Relaxed structures from a DFT study of these cases:
- the open step along [11-2] on the N-ended (111) surface of TiN (Fm-3m); unreconstructed, one layer high, from the vicinal (375) surface with terraces 7.4 Å wide
- the (375) surface of TiN (Fm-3m); unreconstructed, vicinal to N-ended (111)

They can include metastable forms, forms that only their symmetry keeps from distorting, and reference structures, such as a clean host or a free molecule. Many lattices were held, and may come from another functional.

A slab (39 N and 36 Ti atoms), relaxed in PBEsol:
75
Lattice="5.1573 0 0 0.8595 7.8308 0 0 0 29.6" pbc="T T F"
N 3.013 0.27 6.201
N 0.482 1.808 6.63
Ti 4.623 6.518 6.966
N 3.012 3.275 7.108
Ti 1.411 0.25 7.241
Ti 3.913 1.59 7.351
N 5.535 4.815 7.501
Ti 1.262 3.063 7.863
N 3.037 6.182 7.946
N 5.583 7.57 8.325
Ti 3.809 4.293 8.477
N 2.152 1.172 8.783
Ti 1.346 5.775 9.022
N 4.733 2.577 9.222
Ti 3.904 7.206 9.585
N 2.135 3.992 9.696
Ti 0.383 0.798 9.94
N 4.731 5.419 10.204
Ti 2.981 2.23 10.375
N 2.141 6.847 10.652
Ti 0.437 3.659 10.865
N 3.864 0.447 11.127
Ti 2.999 5.056 11.355
N 1.276 1.85 11.558
Ti 5.593 6.473 11.819
N 3.862 3.253 12.01
Ti 2.153 0.056 12.238
N 1.289 4.668 12.486
Ti 4.721 1.463 12.697
N 3.87 6.088 12.96
Ti 2.154 2.882 13.192
N 1.298 7.508 13.419
Ti 4.741 4.286 13.63
N 3.016 1.088 13.875
Ti 2.147 5.694 14.1
N 0.429 2.498 14.334
Ti 4.724 7.122 14.58
N 3.008 3.915 14.8
Ti 1.292 0.709 15.02
N 5.588 5.333 15.266
Ti 3.87 2.136 15.5
N 3 6.743 15.725
Ti 1.275 3.545 15.97
N 4.719 0.323 16.181
Ti 3.863 4.948 16.408
N 2.147 1.742 16.64
Ti 1.296 6.367 16.903
N 4.727 3.163 17.114
Ti 3.864 7.775 17.362
N 2.155 4.578 17.59
Ti 0.424 1.358 17.781
N 4.741 5.981 18.042
Ti 3.018 2.774 18.245
N 2.152 7.384 18.473
Ti 5.58 4.171 18.735
N 3.876 0.984 18.948
Ti 3.036 5.601 19.225
N 1.286 2.412 19.396
Ti 5.634 7.033 19.66
N 3.882 3.839 19.904
Ti 2.113 0.625 20.015
N 1.283 5.254 20.378
Ti 4.671 2.056 20.578
N 3.865 6.659 20.817
Ti 2.207 3.538 21.123
N 0.434 0.261 21.275
N 2.98 1.649 21.654
Ti 4.755 4.767 21.737
N 0.481 3.016 22.099
Ti 2.104 6.241 22.249
Ti 4.606 7.581 22.359
N 3.005 4.555 22.492
Ti 1.393 1.313 22.634
N 5.535 6.023 22.97
N 3.004 7.56 23.399

A slab (28 N and 25 Ti atoms), relaxed in PBEsol:
53
Lattice="5.1573 0 0 0.8595 7.8308 0 0 0 24.5" pbc="T T F"
N 0.864 0.205 6.191
N 3.491 1.745 6.62
Ti 2.481 6.456 6.954
N 0.863 3.211 7.095
Ti 4.416 0.186 7.229
Ti 1.763 1.525 7.339
N 3.381 4.748 7.49
Ti 4.273 2.999 7.855
N 0.891 6.117 7.937
N 3.439 7.511 8.315
Ti 1.664 4.231 8.462
N 5.161 1.111 8.773
Ti 4.357 5.713 9.017
N 2.582 2.516 9.214
Ti 1.761 7.138 9.568
N 5.145 3.931 9.684
Ti 3.394 0.731 9.916
N 2.586 5.364 10.196
Ti 0.832 2.184 10.373
N 5.147 6.792 10.646
Ti 3.438 3.611 10.869
N 1.71 0.385 11.111
Ti 0.852 4.998 11.336
N 4.283 1.794 11.539
Ti 3.445 6.418 11.831
N 1.711 3.203 12.005
Ti 0 0 12.25
N 4.306 4.628 12.495
Ti 2.572 1.413 12.669
N 1.734 6.037 12.961
Ti 5.165 2.833 13.164
N 4.306 7.446 13.389
Ti 2.578 4.219 13.631
N 0.87 1.039 13.854
Ti 5.185 5.647 14.127
N 3.431 2.467 14.304
Ti 2.623 7.1 14.584
N 0.872 3.9 14.816
Ti 4.256 0.693 14.932
N 3.435 5.315 15.286
Ti 1.659 2.118 15.483
N 0.855 6.72 15.727
Ti 4.352 3.6 16.038
N 2.578 0.32 16.185
N 5.125 1.713 16.563
Ti 1.744 4.831 16.645
N 2.636 3.083 17.01
Ti 4.254 6.305 17.161
Ti 1.601 7.645 17.271
N 5.154 4.62 17.405
Ti 3.536 1.375 17.546
N 2.526 6.086 17.88
N 5.153 7.626 18.309

A slab (40 N and 35 Ti atoms), relaxed in PBEsol:
75
Lattice="5.1573 0 0 0.8595 7.8308 0 0 0 30" pbc="T T F"
N 2.526 7.474 6.176
N 4.34 0.972 6.615
Ti 1 7.184 7.019
N 1.717 2.484 7.076
Ti 2.578 0.71 7.327
N 4.28 3.931 7.554
Ti 5.138 2.191 7.791
N 1.651 5.436 8.016
Ti 2.529 3.636 8.262
N 4.301 6.838 8.453
N 0.847 0.389 8.759
Ti 5.079 5.008 8.833
N 3.428 1.851 9.272
Ti 2.577 6.427 9.392
N 0.857 3.273 9.707
Ti 4.267 0.057 9.898
N 3.432 4.696 10.166
Ti 1.711 1.495 10.344
N 0.862 6.122 10.643
Ti 4.278 2.912 10.828
N 3.432 7.536 11.068
Ti 1.71 4.33 11.309
N 5.156 1.121 11.519
Ti 4.312 5.757 11.791
N 2.567 2.533 11.977
Ti 1.738 7.174 12.243
N 5.151 3.953 12.454
Ti 3.446 0.758 12.686
N 2.577 5.373 12.924
Ti 0.861 2.167 13.134
N 5.162 6.795 13.394
Ti 3.434 3.579 13.594
N 1.724 0.381 13.854
Ti 0.857 4.993 14.067
N 4.303 1.796 14.311
Ti 3.436 6.411 14.54
N 1.722 3.211 14.772
Ti 0 0 15
N 4.295 4.62 15.228
Ti 2.58 1.42 15.46
N 1.714 6.034 15.689
Ti 5.159 2.838 15.933
N 4.292 7.449 16.146
Ti 2.583 4.251 16.406
N 0.854 1.036 16.606
Ti 5.156 5.664 16.866
N 3.44 2.457 17.076
Ti 2.571 7.072 17.314
N 0.866 3.878 17.546
Ti 4.279 0.657 17.757
N 3.45 5.298 18.023
Ti 1.705 2.074 18.209
N 0.861 6.71 18.481
Ti 4.307 3.5 18.691
N 2.585 0.295 18.932
Ti 1.739 4.918 19.172
N 5.155 1.709 19.357
Ti 4.305 6.336 19.656
N 2.584 3.134 19.834
Ti 1.75 7.774 20.102
N 5.16 4.557 20.293
Ti 3.44 1.404 20.608
N 2.589 5.98 20.728
Ti 0.938 2.823 21.167
N 5.169 7.442 21.241
N 1.716 0.992 21.547
Ti 3.488 4.195 21.738
N 4.366 2.395 21.984
Ti 0.879 5.64 22.209
N 1.737 3.9 22.446
Ti 3.439 7.121 22.673
N 4.3 5.347 22.924
Ti 5.016 0.647 22.981
N 1.677 6.859 23.385
N 3.491 0.356 23.824

A slab (29 N and 24 Ti atoms), relaxed in PBEsol:
53
Lattice="5.1573 0 0 0.8595 7.8308 0 0 0 24.9" pbc="T T F"
N 5.535 7.429 6.165
N 2.192 0.927 6.605
Ti 4.011 7.138 7.01
N 4.726 2.44 7.067
Ti 0.43 0.665 7.314
N 2.134 3.887 7.546
Ti 2.99 2.146 7.78
N 4.661 5.39 8.006
Ti 5.541 3.595 8.251
N 2.152 6.792 8.442
N 3.855 0.343 8.747
Ti 2.935 4.969 8.823
N 1.277 1.806 9.261
Ti 5.595 6.388 9.384
N 3.865 3.23 9.704
Ti 2.128 0.016 9.894
N 1.282 4.651 10.158
Ti 4.725 1.453 10.333
N 3.868 6.076 10.631
Ti 2.127 2.869 10.815
N 1.28 7.489 11.052
Ti 4.713 4.288 11.308
N 3.004 1.078 11.504
Ti 2.154 5.715 11.791
N 0.424 2.495 11.968
Ti 4.735 7.124 12.233
N 3.008 3.915 12.45
Ti 1.282 0.707 12.667
N 5.593 5.336 12.932
Ti 3.863 2.116 13.109
N 3.012 6.752 13.396
Ti 1.304 3.543 13.592
N 4.737 0.342 13.848
Ti 3.89 4.962 14.085
N 2.149 1.755 14.269
Ti 1.291 6.378 14.567
N 4.735 3.18 14.742
Ti 3.889 7.815 15.006
N 2.152 4.601 15.196
Ti 0.422 1.443 15.516
N 4.739 6.025 15.639
Ti 3.082 2.862 16.077
N 2.162 7.488 16.153
N 3.865 1.039 16.458
Ti 0.476 4.236 16.649
N 1.355 2.441 16.894
Ti 3.027 5.684 17.12
N 3.883 3.944 17.354
Ti 5.587 7.166 17.586
N 1.291 5.391 17.833
Ti 2.006 0.693 17.89
N 3.825 6.904 18.295
N 0.482 0.402 18.735
